Relaxed structures from a DFT study of Sn at the coincidence interface of Mo(110) with Al-terminated α-Al2O3(0001)

They can include metastable forms and reference structures, such as a clean host or a free molecule. Learned potentials proposed many of the starting structures, and made any amorphous part.

A periodic cell (Al32Mo69O48Sn), relaxed in r2SCAN with the first 27 atoms held:
150
Lattice="6.3667 5.1451 0 -5.4572 7.7176 0 0.1768 0.0924 24.0714" pbc="T T T"
O 5.239 6.445 20.442
O 1.099 3.025 20.467
O 3.167 4.872 20.519
O 0.704 5.77 20.513
O -1.648 6.896 20.548
O 0.429 8.667 20.546
O -2.083 9.647 20.523
O 0.149 11.355 20.457
O -1.373 4.248 20.568
O 2.981 7.551 20.59
O -4.165 8.044 20.561
O 2.474 10.257 20.609
Al -0.515 2.808 21.089
Al 4.003 3.462 21.083
Al -3.272 6.664 21.111
Al 1.34 7.282 21.09
Mo -1.256 5.036 23.339
Mo 3.264 7.663 23.337
Mo 2.335 2.534 23.378
Mo 1.412 5.126 23.393
Mo -4.881 7.73 23.399
Mo 2.358 10.253 23.37
Mo 4.191 5.142 23.454
Mo -2.11 7.685 23.47
Mo -0.348 10.283 23.501
Mo 0.545 7.733 23.584
Mo -0.367 2.527 23.663
Mo 1.309 1.153 1.515
Mo 3.086 3.736 1.486
Mo -2.375 3.752 1.498
Mo 0.392 3.768 1.54
Mo -3.248 6.311 1.477
Mo -0.539 6.297 1.526
Mo 2.199 6.322 1.501
Mo -1.455 8.906 1.541
Mo 1.315 8.891 1.537
Mo 0.395 11.459 1.493
Mo 4.895 6.287 1.568
Mo -1.445 5.022 3.741
Mo 1.292 5.025 3.748
Mo 4.02 5.024 3.747
Mo -0.531 10.177 3.749
Mo 2.201 10.174 3.749
Mo -0.527 2.455 3.753
Mo 2.203 2.455 3.752
Mo -5.069 7.598 3.754
Mo -2.352 7.594 3.752
Mo 0.381 7.598 3.759
Mo 3.106 7.606 3.759
Mo 1.284 1.159 5.968
Mo -2.353 3.743 5.984
Mo 0.383 3.74 5.976
Mo 3.113 3.744 5.983
Mo -3.249 6.312 5.973
Mo -0.521 6.325 5.973
Mo 2.21 6.309 5.983
Mo 4.918 6.305 5.973
Mo -1.445 8.889 5.981
Mo 1.287 8.885 5.985
Mo 0.384 11.444 5.969
Mo -0.535 2.448 8.184
Mo 2.217 2.455 8.209
Mo -1.429 5.03 8.19
Mo 1.29 5.049 8.197
Mo 4.033 5.001 8.198
Mo -5.091 7.589 8.175
Mo -2.34 7.608 8.194
Mo 0.39 7.609 8.173
Mo 3.108 7.598 8.205
Mo -0.523 10.163 8.216
Mo 2.18 10.172 8.23
Mo 1.198 1.09 10.352
Mo -2.321 3.738 10.387
Mo 3.025 3.674 10.45
Mo 0.452 3.769 10.369
Mo 2.212 6.287 10.38
Mo -3.15 6.383 10.412
Mo -0.488 6.371 10.399
Mo 4.877 6.353 10.472
Mo 1.387 8.824 10.494
Mo -1.401 8.92 10.457
Sn 0.367 11.42 10.7
Mo 2.149 1.981 12.389
Mo -0.457 2.618 12.373
Mo -1.358 5.068 12.376
Mo 2.492 10.347 12.456
Al 2.97 7.704 12.868
Al 1.698 4.676 13.143
Al 6.089 5.203 13.287
Al -0.933 8.468 13.29
O 0.018 4.358 13.913
O 2.306 6.232 13.872
O 1.638 11.606 13.935
O 0.462 1.609 14.004
O 2.46 3.284 14.045
O -0.237 7.013 14.015
O 4.424 7.638 13.951
O -2.64 8.393 13.991
O 1.899 8.799 13.962
O 4.577 5.007 14.084
O -2.331 5.585 14.051
O -0.401 9.962 14.08
Al 4.075 3.503 14.932
Al -3.248 6.84 14.955
Al 1.268 7.359 14.971
Al -0.564 2.906 15.075
Al 1.942 1.816 15.35
Al -0.852 5.691 15.294
Al 3.777 6.211 15.267
Al 1.017 10.09 15.268
O 0.752 5.952 16.14
O -4.099 7.956 16.133
O 0.891 3.068 16.201
O -1.371 4.107 16.155
O 3.186 4.691 16.151
O 5.299 6.644 16.199
O -1.839 6.952 16.214
O 2.744 7.525 16.168
O 0.486 8.531 16.195
O -1.971 9.854 16.213
O 2.561 10.501 16.173
O 0.026 11.4 16.205
Al 3.411 9.093 17.045
Al 1.617 4.6 17.06
Al 6.152 5.223 17.058
Al -1.118 8.458 17.093
Al -0.445 2.838 17.635
Al 4.098 3.477 17.557
Al -3.186 6.686 17.586
Al 1.362 7.351 17.574
O 0.414 1.423 18.344
O 4.761 5.027 18.329
O 2.479 3.383 18.358
O 0.215 4.397 18.35
O -2.342 5.303 18.397
O 2.219 5.962 18.362
O -0.256 7.217 18.383
O 4.293 7.896 18.381
O -2.524 8.232 18.375
O 2.043 8.88 18.381
O -0.519 9.78 18.371
O 1.575 11.722 18.381
Al 1.913 1.763 19.399
Al -0.793 5.646 19.414
Al 3.76 6.285 19.386
Al 1.002 10.111 19.415
Al 1.651 4.523 19.632
Al 6.166 5.148 19.638
Al -1.103 8.386 19.679
Al 3.473 9.051 19.677

A periodic cell (Al32Mo69O48Sn), relaxed in r2SCAN with the first 27 atoms held:
150
Lattice="6.3667 5.1451 0 -5.4572 7.7176 0 0.1768 0.0924 24.0714" pbc="T T T"
O 5.239 6.445 20.442
O 1.099 3.025 20.467
O 3.167 4.872 20.519
O 0.704 5.77 20.513
O -1.648 6.896 20.548
O 0.429 8.667 20.546
O -2.083 9.647 20.523
O 0.149 11.355 20.457
O -1.373 4.248 20.568
O 2.981 7.551 20.59
O -4.165 8.044 20.561
O 2.474 10.257 20.609
Al -0.515 2.808 21.089
Al 4.003 3.462 21.083
Al -3.272 6.664 21.111
Al 1.34 7.282 21.09
Mo -1.256 5.036 23.339
Mo 3.264 7.663 23.337
Mo 2.335 2.534 23.378
Mo 1.412 5.126 23.393
Mo -4.881 7.73 23.399
Mo 2.358 10.253 23.37
Mo 4.191 5.142 23.454
Mo -2.11 7.685 23.47
Mo -0.348 10.283 23.501
Mo 0.545 7.733 23.584
Mo -0.367 2.527 23.663
Mo 1.318 1.159 1.515
Mo 3.091 3.746 1.483
Mo -2.37 3.761 1.497
Mo 0.395 3.772 1.542
Mo -3.244 6.316 1.476
Mo -0.535 6.307 1.53
Mo 2.202 6.327 1.501
Mo -1.451 8.916 1.544
Mo 1.32 8.896 1.536
Mo 0.402 11.467 1.493
Mo 4.897 6.295 1.568
Mo -1.438 5.039 3.744
Mo 1.3 5.039 3.748
Mo 4.026 5.035 3.748
Mo -0.525 10.189 3.747
Mo 2.208 10.19 3.749
Mo -0.515 2.468 3.752
Mo 2.206 2.466 3.76
Mo -5.067 7.608 3.75
Mo -2.34 7.611 3.76
Mo 0.39 7.612 3.753
Mo 3.113 7.623 3.765
Mo 1.301 1.193 5.982
Mo -2.332 3.757 5.972
Mo 0.384 3.767 5.971
Mo 3.129 3.763 5.982
Mo -3.235 6.338 5.974
Mo -0.502 6.34 5.987
Mo 2.212 6.334 5.967
Mo 4.935 6.33 5.976
Mo -1.424 8.911 5.975
Mo 1.289 8.914 5.997
Mo 0.404 11.473 5.979
Mo -0.515 2.482 8.201
Mo 2.224 2.475 8.163
Mo -1.414 5.064 8.198
Mo 1.331 5.06 8.21
Mo 4.039 5.054 8.154
Mo -5.08 7.606 8.189
Mo -2.322 7.62 8.203
Mo 0.405 7.643 8.163
Mo 3.127 7.624 8.218
Mo 2.225 10.187 8.198
Mo -0.53 10.2 8.254
Mo 2.198 6.417 10.343
Mo 1.24 1.182 10.353
Mo -2.303 3.781 10.404
Mo 0.47 3.811 10.386
Mo -3.183 6.375 10.415
Mo -0.487 6.393 10.427
Mo -1.404 8.837 10.438
Mo 0.588 11.52 10.401
Mo 4.921 6.29 10.504
Mo 1.337 8.927 10.488
Sn 3.288 3.816 10.724
Mo 2.094 1.913 12.441
Mo -0.461 2.615 12.371
Mo -1.393 5.06 12.399
Mo 2.364 10.33 12.441
Al 2.973 7.674 12.843
Al 6.055 5.074 13.14
Al 1.601 4.664 13.215
Al -0.951 8.456 13.283
O 0.458 1.537 13.933
O 2.293 6.209 13.861
O 4.418 7.61 13.94
O 1.913 8.783 13.92
O 2.438 3.275 14.039
O -0.022 4.35 13.979
O -0.237 7.008 14.013
O -2.651 8.359 14.016
O 1.612 11.561 13.977
O 4.574 4.976 14.053
O -2.322 5.568 14.078
O -0.41 9.938 14.088
Al 4.064 3.49 14.924
Al -3.26 6.809 14.962
Al 1.266 7.356 14.962
Al -0.581 2.88 15.078
Al 3.78 6.185 15.239
Al -0.86 5.675 15.304
Al 1.004 10.098 15.279
Al 1.935 1.781 15.365
O 3.177 4.679 16.137
O 0.749 5.945 16.142
O -4.103 7.934 16.145
O 0.885 3.042 16.193
O -1.374 4.078 16.178
O 5.296 6.619 16.182
O -1.843 6.938 16.226
O 2.742 7.512 16.151
O 0.488 8.525 16.189
O -1.978 9.841 16.213
O 2.555 10.483 16.183
O 0.012 11.391 16.211
Al 3.402 9.076 17.047
Al 1.615 4.589 17.057
Al 6.144 5.213 17.057
Al -1.119 8.447 17.092
Al -0.454 2.837 17.633
Al 4.095 3.468 17.557
Al -3.188 6.679 17.591
Al 1.359 7.339 17.568
O 0.408 1.42 18.342
O 0.215 4.391 18.349
O 4.756 5.021 18.328
O 2.476 3.377 18.354
O -2.345 5.296 18.403
O 2.219 5.954 18.36
O -0.256 7.213 18.383
O 4.288 7.884 18.382
O -2.526 8.228 18.379
O 2.04 8.868 18.381
O -0.521 9.774 18.37
O 1.571 11.715 18.384
Al 1.91 1.76 19.398
Al -0.794 5.645 19.415
Al 3.759 6.282 19.385
Al 1.001 10.109 19.414
Al 1.651 4.523 19.631
Al 6.165 5.147 19.637
Al -1.104 8.385 19.678
Al 3.472 9.049 19.677

A periodic cell (Al32Mo69O48Sn), relaxed in r2SCAN with the first 27 atoms held:
150
Lattice="6.3667 5.1451 0 -5.4572 7.7176 0 0.1768 0.0924 24.0714" pbc="T T T"
O 5.239 6.445 20.442
O 1.099 3.025 20.467
O 3.167 4.872 20.519
O 0.704 5.77 20.513
O -1.648 6.896 20.548
O 0.429 8.667 20.546
O -2.083 9.647 20.523
O 0.149 11.355 20.457
O -1.373 4.248 20.568
O 2.981 7.551 20.59
O -4.165 8.044 20.561
O 2.474 10.257 20.609
Al -0.515 2.808 21.089
Al 4.003 3.462 21.083
Al -3.272 6.664 21.111
Al 1.34 7.282 21.09
Mo -1.256 5.036 23.339
Mo 3.264 7.663 23.337
Mo 2.335 2.534 23.378
Mo 1.412 5.126 23.393
Mo -4.881 7.73 23.399
Mo 2.358 10.253 23.37
Mo 4.191 5.142 23.454
Mo -2.11 7.685 23.47
Mo -0.348 10.283 23.501
Mo 0.545 7.733 23.584
Mo -0.367 2.527 23.663
Mo 1.311 1.149 1.517
Mo 3.086 3.734 1.482
Mo -2.374 3.752 1.494
Mo 0.392 3.766 1.542
Mo -3.248 6.308 1.474
Mo -0.539 6.298 1.527
Mo 2.198 6.321 1.5
Mo -1.456 8.904 1.543
Mo 1.316 8.889 1.538
Mo 0.395 11.458 1.489
Mo 4.896 6.288 1.566
Mo -0.529 2.453 3.747
Mo -1.447 5.022 3.742
Mo 1.292 5.02 3.744
Mo 4.02 5.019 3.745
Mo -5.063 7.595 3.747
Mo -0.531 10.173 3.746
Mo 2.196 10.173 3.741
Mo 2.198 2.452 3.755
Mo -2.345 7.592 3.756
Mo 0.38 7.593 3.755
Mo 3.106 7.602 3.759
Mo 1.284 1.158 5.965
Mo -2.345 3.738 5.969
Mo 0.39 3.736 5.977
Mo 3.121 3.737 5.978
Mo -3.252 6.314 5.973
Mo -0.514 6.319 5.972
Mo 2.2 6.307 5.976
Mo 4.925 6.297 5.968
Mo -1.441 8.889 5.97
Mo 1.292 8.885 5.987
Mo 0.387 11.442 5.975
Mo -0.532 2.44 8.181
Mo 2.234 2.443 8.208
Mo -1.422 5.021 8.183
Mo 1.313 5.018 8.184
Mo 4.02 5.013 8.172
Mo -5.104 7.583 8.198
Mo -2.343 7.595 8.189
Mo 0.392 7.616 8.171
Mo 3.129 7.571 8.199
Mo -0.52 10.167 8.222
Mo 2.21 10.159 8.203
Mo 1.161 1.064 10.377
Mo -2.321 3.734 10.38
Mo 0.458 3.761 10.36
Mo -0.473 6.253 10.372
Mo 2.231 6.284 10.375
Mo -3.212 6.356 10.388
Mo 0.395 11.421 10.404
Mo 3.068 3.769 10.459
Mo 4.892 6.268 10.48
Mo 1.432 8.91 10.46
Sn -1.388 8.872 10.695
Mo 1.991 2.006 12.414
Mo -0.513 2.591 12.361
Mo -1.398 5.039 12.369
Mo 2.353 10.339 12.418
Al 2.942 7.694 12.853
Al 6.044 5.09 13.127
Al 1.669 4.667 13.162
Al -0.99 8.47 13.492
O 0 4.382 13.94
O 2.297 6.227 13.874
O 4.4 7.642 13.946
O 1.897 8.806 13.943
O 0.444 1.588 13.951
O -2.314 5.602 14.05
O -0.223 7.025 14.037
O -2.687 8.381 14.008
O 1.61 11.579 13.956
O 2.451 3.28 14.075
O 4.581 5.004 14.068
O -0.41 9.984 14.089
Al 4.059 3.527 14.942
Al -3.271 6.815 14.959
Al 1.284 7.362 14.983
Al -0.57 2.907 15.062
Al 3.786 6.211 15.246
Al -0.852 5.682 15.292
Al 1.014 10.111 15.282
Al 1.931 1.81 15.365
O -4.105 7.949 16.14
O 0.884 3.065 16.199
O -1.374 4.099 16.161
O 3.186 4.702 16.152
O 0.751 5.959 16.151
O 5.301 6.644 16.185
O -1.841 6.953 16.214
O 2.746 7.528 16.165
O 0.483 8.542 16.188
O -1.974 9.849 16.216
O 2.561 10.499 16.177
O 0.017 11.403 16.213
Al 3.411 9.09 17.05
Al 1.617 4.603 17.061
Al 6.146 5.228 17.057
Al -1.119 8.456 17.102
Al -0.449 2.842 17.628
Al 4.099 3.476 17.565
Al -3.188 6.689 17.589
Al 1.362 7.347 17.579
O 0.411 1.426 18.341
O 4.76 5.029 18.33
O 2.478 3.383 18.356
O 0.215 4.397 18.35
O -2.343 5.304 18.398
O 2.22 5.962 18.366
O -0.257 7.22 18.384
O 4.291 7.895 18.381
O -2.525 8.233 18.379
O 2.041 8.878 18.381
O -0.52 9.78 18.374
O 1.573 11.721 18.382
Al 1.91 1.763 19.4
Al -0.794 5.646 19.415
Al 3.76 6.285 19.388
Al 1.002 10.112 19.416
Al 1.65 4.523 19.634
Al 6.166 5.148 19.638
Al -1.104 8.386 19.683
Al 3.472 9.051 19.679

A periodic cell (Al32Mo69O48Sn), relaxed in r2SCAN with the first 27 atoms held:
150
Lattice="6.3667 5.1451 0 -5.4572 7.7176 0 0.1768 0.0924 24.0714" pbc="T T T"
O 5.239 6.445 20.442
O 1.099 3.025 20.467
O 3.167 4.872 20.519
O 0.704 5.77 20.513
O -1.648 6.896 20.548
O 0.429 8.667 20.546
O -2.083 9.647 20.523
O 0.149 11.355 20.457
O -1.373 4.248 20.568
O 2.981 7.551 20.59
O -4.165 8.044 20.561
O 2.474 10.257 20.609
Al -0.515 2.808 21.089
Al 4.003 3.462 21.083
Al -3.272 6.664 21.111
Al 1.34 7.282 21.09
Mo -1.256 5.036 23.339
Mo 3.264 7.663 23.337
Mo 2.335 2.534 23.378
Mo 1.412 5.126 23.393
Mo -4.881 7.73 23.399
Mo 2.358 10.253 23.37
Mo 4.191 5.142 23.454
Mo -2.11 7.685 23.47
Mo -0.348 10.283 23.501
Mo 0.545 7.733 23.584
Mo -0.367 2.527 23.663
Mo 1.304 1.149 1.513
Mo 3.081 3.738 1.482
Mo -2.384 3.752 1.49
Mo 0.388 3.766 1.537
Mo -3.256 6.31 1.472
Mo -0.549 6.296 1.526
Mo 2.191 6.321 1.499
Mo -1.464 8.905 1.54
Mo 1.307 8.888 1.535
Mo 0.389 11.459 1.489
Mo 4.891 6.29 1.567
Mo -0.551 2.453 3.744
Mo -1.453 5.026 3.736
Mo 1.278 5.023 3.743
Mo 4.005 5.018 3.741
Mo -5.082 7.594 3.747
Mo -0.546 10.176 3.741
Mo 2.185 10.176 3.746
Mo 2.185 2.454 3.755
Mo -2.362 7.598 3.75
Mo 0.366 7.601 3.753
Mo 3.092 7.606 3.755
Mo 2.185 6.311 5.95
Mo 1.263 1.167 5.962
Mo -2.37 3.736 5.968
Mo 0.364 3.745 5.966
Mo 3.107 3.743 5.973
Mo -3.275 6.31 5.969
Mo -0.55 6.318 5.961
Mo 4.913 6.307 5.965
Mo -1.46 8.886 5.982
Mo 1.258 8.886 5.976
Mo 0.356 11.45 5.985
Mo 1.258 5.02 8.136
Mo -0.547 2.453 8.191
Mo 2.203 2.45 8.191
Mo -1.465 5.031 8.192
Mo 3.971 5.03 8.201
Mo -5.118 7.594 8.193
Mo -2.379 7.595 8.178
Mo 0.388 7.604 8.171
Mo 3.105 7.609 8.161
Mo -0.546 10.165 8.21
Mo 2.169 10.172 8.202
Mo 1.234 1.119 10.345
Mo -2.379 3.717 10.403
Mo 0.448 3.786 10.375
Mo -3.283 6.337 10.386
Mo -0.62 6.332 10.401
Mo -1.474 8.883 10.447
Mo 0.387 11.448 10.431
Mo 3.124 3.621 10.456
Sn 2.17 6.28 10.546
Mo 4.964 6.301 10.479
Mo 1.254 8.955 10.487
Mo 2.127 2.015 12.396
Mo -0.487 2.587 12.356
Mo -1.434 5.038 12.372
Mo 2.263 10.315 12.415
Al 2.997 7.784 12.957
Al 6.052 5.111 13.155
Al 1.676 4.647 13.256
Al -0.934 8.475 13.285
O 2.308 6.25 13.839
O 0.459 1.585 13.946
O 0.005 4.377 13.942
O -0.215 7.042 14.024
O 4.439 7.634 13.98
O -2.638 8.395 13.986
O 1.924 8.824 14.009
O 1.622 11.596 13.957
O 2.465 3.267 14.095
O 4.579 5 14.078
O -2.301 5.595 14.063
O -0.384 9.957 14.092
Al 4.093 3.501 14.944
Al -3.243 6.836 14.935
Al 1.268 7.361 14.99
Al -0.539 2.898 15.077
Al -0.848 5.69 15.284
Al 3.804 6.202 15.274
Al 1.025 10.099 15.297
Al 1.959 1.8 15.353
O 0.761 5.946 16.137
O -4.089 7.949 16.131
O 0.906 3.056 16.201
O -1.357 4.093 16.167
O 3.194 4.694 16.153
O 5.318 6.638 16.2
O -1.831 6.952 16.216
O 2.755 7.515 16.167
O 0.5 8.532 16.215
O -1.958 9.849 16.222
O 2.573 10.5 16.186
O 0.031 11.399 16.219
Al 3.423 9.088 17.048
Al 1.624 4.597 17.063
Al 6.165 5.222 17.061
Al -1.113 8.451 17.097
Al -0.443 2.838 17.632
Al 4.105 3.473 17.567
Al -3.179 6.681 17.578
Al 1.367 7.352 17.584
O 0.418 1.424 18.345
O 4.765 5.026 18.331
O 2.484 3.383 18.36
O 0.221 4.395 18.351
O -2.337 5.301 18.399
O 2.223 5.96 18.365
O -0.251 7.214 18.387
O 4.297 7.891 18.383
O -2.52 8.23 18.378
O 2.049 8.878 18.386
O -0.515 9.777 18.379
O 1.581 11.722 18.382
Al 1.914 1.761 19.399
Al -0.792 5.646 19.414
Al 3.762 6.284 19.386
Al 1.005 10.111 19.417
Al 1.651 4.523 19.634
Al 6.168 5.148 19.639
Al -1.103 8.386 19.68
Al 3.474 9.051 19.678

A periodic cell (Al32Mo69O48Sn), relaxed in r2SCAN with the first 27 atoms held:
150
Lattice="6.3667 5.1451 0 -5.4572 7.7176 0 0.1768 0.0924 24.0714" pbc="T T T"
O 5.239 6.445 20.442
O 1.099 3.025 20.467
O 3.167 4.872 20.519
O 0.704 5.77 20.513
O -1.648 6.896 20.548
O 0.429 8.667 20.546
O -2.083 9.647 20.523
O 0.149 11.355 20.457
O -1.373 4.248 20.568
O 2.981 7.551 20.59
O -4.165 8.044 20.561
O 2.474 10.257 20.609
Al -0.515 2.808 21.089
Al 4.003 3.462 21.083
Al -3.272 6.664 21.111
Al 1.34 7.282 21.09
Mo -1.256 5.036 23.339
Mo 3.264 7.663 23.337
Mo 2.335 2.534 23.378
Mo 1.412 5.126 23.393
Mo -4.881 7.73 23.399
Mo 2.358 10.253 23.37
Mo 4.191 5.142 23.454
Mo -2.11 7.685 23.47
Mo -0.348 10.283 23.501
Mo 0.545 7.733 23.584
Mo -0.367 2.527 23.663
Mo 1.306 1.149 1.517
Mo 3.083 3.735 1.482
Mo -2.378 3.751 1.497
Mo 0.388 3.762 1.542
Mo -3.254 6.307 1.474
Mo -0.541 6.295 1.528
Mo 2.194 6.32 1.5
Mo -1.461 8.902 1.543
Mo 1.31 8.886 1.537
Mo 0.391 11.455 1.492
Mo 4.892 6.285 1.567
Mo -1.457 5.022 3.742
Mo 4.011 5.017 3.743
Mo -0.539 10.174 3.745
Mo 2.19 2.447 3.757
Mo -0.537 2.451 3.751
Mo 1.287 5.017 3.75
Mo -5.075 7.592 3.755
Mo -2.351 7.594 3.753
Mo 0.374 7.593 3.754
Mo 3.098 7.6 3.761
Mo 2.193 10.173 3.751
Mo 1.267 1.159 5.966
Mo -2.349 3.73 5.973
Mo 0.371 3.738 5.976
Mo 3.118 3.732 5.992
Mo -3.269 6.302 5.984
Mo -0.531 6.306 5.969
Mo 2.197 6.303 5.966
Mo 4.906 6.301 5.987
Mo -1.458 8.877 5.977
Mo 1.275 8.878 5.983
Mo 0.369 11.442 5.975
Mo 0.375 7.588 8.139
Mo -0.553 2.441 8.193
Mo 2.209 2.446 8.192
Mo -1.444 5.028 8.209
Mo 1.297 5.016 8.201
Mo 4.001 5.011 8.17
Mo -5.121 7.585 8.212
Mo -2.362 7.601 8.175
Mo 3.088 7.591 8.229
Mo -0.515 10.159 8.239
Mo 2.211 10.165 8.174
Mo 1.18 1.119 10.358
Mo -2.334 3.745 10.415
Mo 0.453 3.732 10.374
Mo 2.235 6.154 10.37
Mo -3.222 6.345 10.441
Mo -0.505 6.362 10.408
Mo -1.574 8.854 10.448
Mo 0.381 11.499 10.366
Mo 3.118 3.681 10.48
Mo 4.888 6.273 10.501
Sn 1.182 8.797 10.647
Mo 2.11 1.947 12.421
Mo -0.469 2.595 12.374
Mo -1.341 5.065 12.392
Mo 2.549 10.393 12.499
Al 3.021 7.653 12.863
Al 1.694 4.67 13.141
Al 6.072 5.112 13.166
Al -0.975 8.466 13.316
O 0.022 4.368 13.934
O 2.319 6.216 13.878
O 1.92 8.769 13.874
O 0.459 1.576 13.973
O 2.457 3.276 14.042
O -0.231 7.02 14.01
O 4.437 7.627 13.965
O -2.654 8.388 14.029
O 1.626 11.591 13.982
O 4.592 4.996 14.072
O -2.331 5.62 14.05
O -0.4 9.951 14.082
Al 4.073 3.504 14.925
Al -3.26 6.841 14.983
Al 1.284 7.366 14.953
Al -0.552 2.9 15.074
Al -0.841 5.696 15.298
Al 3.795 6.2 15.259
Al 1.01 10.116 15.27
Al 1.941 1.807 15.363
O 3.189 4.69 16.147
O 0.76 5.962 16.142
O 0.896 3.064 16.201
O -1.367 4.108 16.151
O 5.308 6.643 16.201
O -1.834 6.95 16.223
O 2.752 7.531 16.153
O -4.095 7.956 16.16
O 0.497 8.539 16.177
O -1.969 9.854 16.216
O 2.563 10.495 16.17
O 0.022 11.402 16.211
Al 3.415 9.091 17.042
Al 1.621 4.604 17.058
Al 6.15 5.223 17.063
Al -1.108 8.46 17.092
Al -0.443 2.837 17.636
Al 4.098 3.476 17.556
Al -3.182 6.692 17.599
Al 1.367 7.35 17.564
O 0.414 1.424 18.349
O 0.217 4.398 18.348
O 4.761 5.026 18.33
O 2.48 3.384 18.357
O -2.34 5.304 18.398
O 2.223 5.963 18.36
O -0.25 7.221 18.379
O 4.295 7.896 18.379
O -2.519 8.235 18.38
O 2.045 8.878 18.378
O -0.516 9.78 18.37
O 1.576 11.72 18.384
Al 1.913 1.763 19.401
Al -0.791 5.647 19.414
Al 3.76 6.285 19.386
Al 1.003 10.111 19.414
Al 1.651 4.523 19.632
Al 6.166 5.148 19.64
Al -1.102 8.387 19.679
Al 3.473 9.051 19.677

A periodic cell (Al32Mo69O48Sn), relaxed in r2SCAN with the first 27 atoms held:
150
Lattice="6.3667 5.1451 0 -5.4572 7.7176 0 0.1768 0.0924 24.0714" pbc="T T T"
O 5.239 6.445 20.442
O 1.099 3.025 20.467
O 3.167 4.872 20.519
O 0.704 5.77 20.513
O -1.648 6.896 20.548
O 0.429 8.667 20.546
O -2.083 9.647 20.523
O 0.149 11.355 20.457
O -1.373 4.248 20.568
O 2.981 7.551 20.59
O -4.165 8.044 20.561
O 2.474 10.257 20.609
Al -0.515 2.808 21.089
Al 4.003 3.462 21.083
Al -3.272 6.664 21.111
Al 1.34 7.282 21.09
Mo -1.256 5.036 23.339
Mo 3.264 7.663 23.337
Mo 2.335 2.534 23.378
Mo 1.412 5.126 23.393
Mo -4.881 7.73 23.399
Mo 2.358 10.253 23.37
Mo 4.191 5.142 23.454
Mo -2.11 7.685 23.47
Mo -0.348 10.283 23.501
Mo 0.545 7.733 23.584
Mo -0.367 2.527 23.663
Mo 1.311 1.155 1.517
Mo 3.087 3.741 1.483
Mo -2.372 3.756 1.495
Mo 0.394 3.768 1.541
Mo -3.248 6.311 1.477
Mo -0.537 6.301 1.528
Mo 2.2 6.325 1.5
Mo -1.456 8.908 1.542
Mo 1.314 8.891 1.535
Mo 0.398 11.461 1.489
Mo 4.897 6.289 1.565
Mo -1.448 5.025 3.745
Mo 1.29 5.024 3.747
Mo 4.02 5.022 3.743
Mo -5.067 7.603 3.749
Mo -0.534 10.181 3.749
Mo 2.203 10.178 3.746
Mo -0.533 2.459 3.755
Mo 2.199 2.456 3.755
Mo -2.347 7.6 3.756
Mo 0.38 7.599 3.754
Mo 3.103 7.604 3.754
Mo 1.288 1.166 5.977
Mo -2.345 3.749 5.982
Mo 0.39 3.746 5.97
Mo 3.112 3.753 5.991
Mo -3.257 6.32 5.971
Mo -0.52 6.321 5.971
Mo 2.21 6.315 5.966
Mo 4.926 6.311 5.971
Mo -1.45 8.894 5.976
Mo 1.29 8.893 5.974
Mo 0.387 11.449 5.976
Mo 0.397 7.63 8.118
Mo -0.535 2.446 8.192
Mo 2.22 2.467 8.194
Mo -1.443 5.014 8.171
Mo 1.285 5.033 8.215
Mo 4.031 5.015 8.173
Mo -5.1 7.6 8.193
Mo -2.343 7.591 8.208
Mo 3.117 7.576 8.208
Mo -0.527 10.181 8.209
Mo 2.186 10.168 8.214
Mo 2.33 6.293 10.347
Mo 1.208 1.117 10.363
Mo -2.364 3.743 10.389
Mo 0.465 3.759 10.394
Mo -3.26 6.326 10.397
Mo 0.406 11.445 10.428
Mo 3.128 3.73 10.489
Mo 4.92 6.267 10.487
Sn -0.419 6.507 10.543
Mo 1.294 8.89 10.503
Mo -1.478 9.054 10.459
Mo 2.102 1.958 12.402
Mo -0.51 2.606 12.373
Mo -1.518 4.974 12.411
Mo 2.262 10.277 12.434
Al 2.963 7.663 12.852
Al 1.663 4.648 13.179
Al 6.054 5.107 13.153
Al -0.945 8.511 13.312
O 0.448 1.569 13.944
O -0.001 4.355 13.942
O 2.289 6.215 13.866
O 1.917 8.79 13.945
O -0.236 7.043 13.998
O 4.405 7.626 13.959
O -2.647 8.38 13.995
O 1.619 11.581 13.959
O 2.453 3.264 14.056
O 4.578 4.997 14.07
O -2.313 5.55 14.11
O -0.387 9.973 14.109
Al 4.069 3.511 14.937
Al -3.253 6.822 14.948
Al 1.262 7.36 14.966
Al -0.562 2.892 15.071
Al -0.849 5.681 15.289
Al 3.783 6.202 15.255
Al 1.007 10.109 15.312
Al 1.943 1.799 15.351
O 3.182 4.692 16.147
O 0.75 5.952 16.137
O -4.099 7.945 16.133
O 0.894 3.053 16.195
O -1.363 4.085 16.175
O 5.301 6.635 16.191
O -1.838 6.948 16.217
O 2.742 7.521 16.16
O 0.489 8.532 16.198
O -1.971 9.849 16.216
O 2.558 10.494 16.191
O 0.017 11.405 16.223
Al 3.413 9.083 17.048
Al 1.615 4.596 17.056
Al 6.152 5.226 17.059
Al -1.121 8.452 17.093
Al -0.451 2.841 17.627
Al 4.098 3.475 17.564
Al -3.185 6.682 17.585
Al 1.362 7.348 17.573
O 0.412 1.425 18.342
O 0.217 4.395 18.349
O 4.759 5.027 18.332
O 2.479 3.381 18.357
O -2.342 5.3 18.401
O 2.219 5.959 18.361
O -0.255 7.215 18.384
O 4.291 7.89 18.383
O -2.525 8.23 18.377
O 2.043 8.875 18.384
O -0.519 9.777 18.374
O 1.575 11.722 18.384
Al 1.911 1.762 19.397
Al -0.793 5.646 19.413
Al 3.76 6.284 19.385
Al 1.003 10.111 19.415
Al 1.651 4.523 19.631
Al 6.166 5.149 19.638
Al -1.103 8.386 19.678
Al 3.473 9.051 19.677
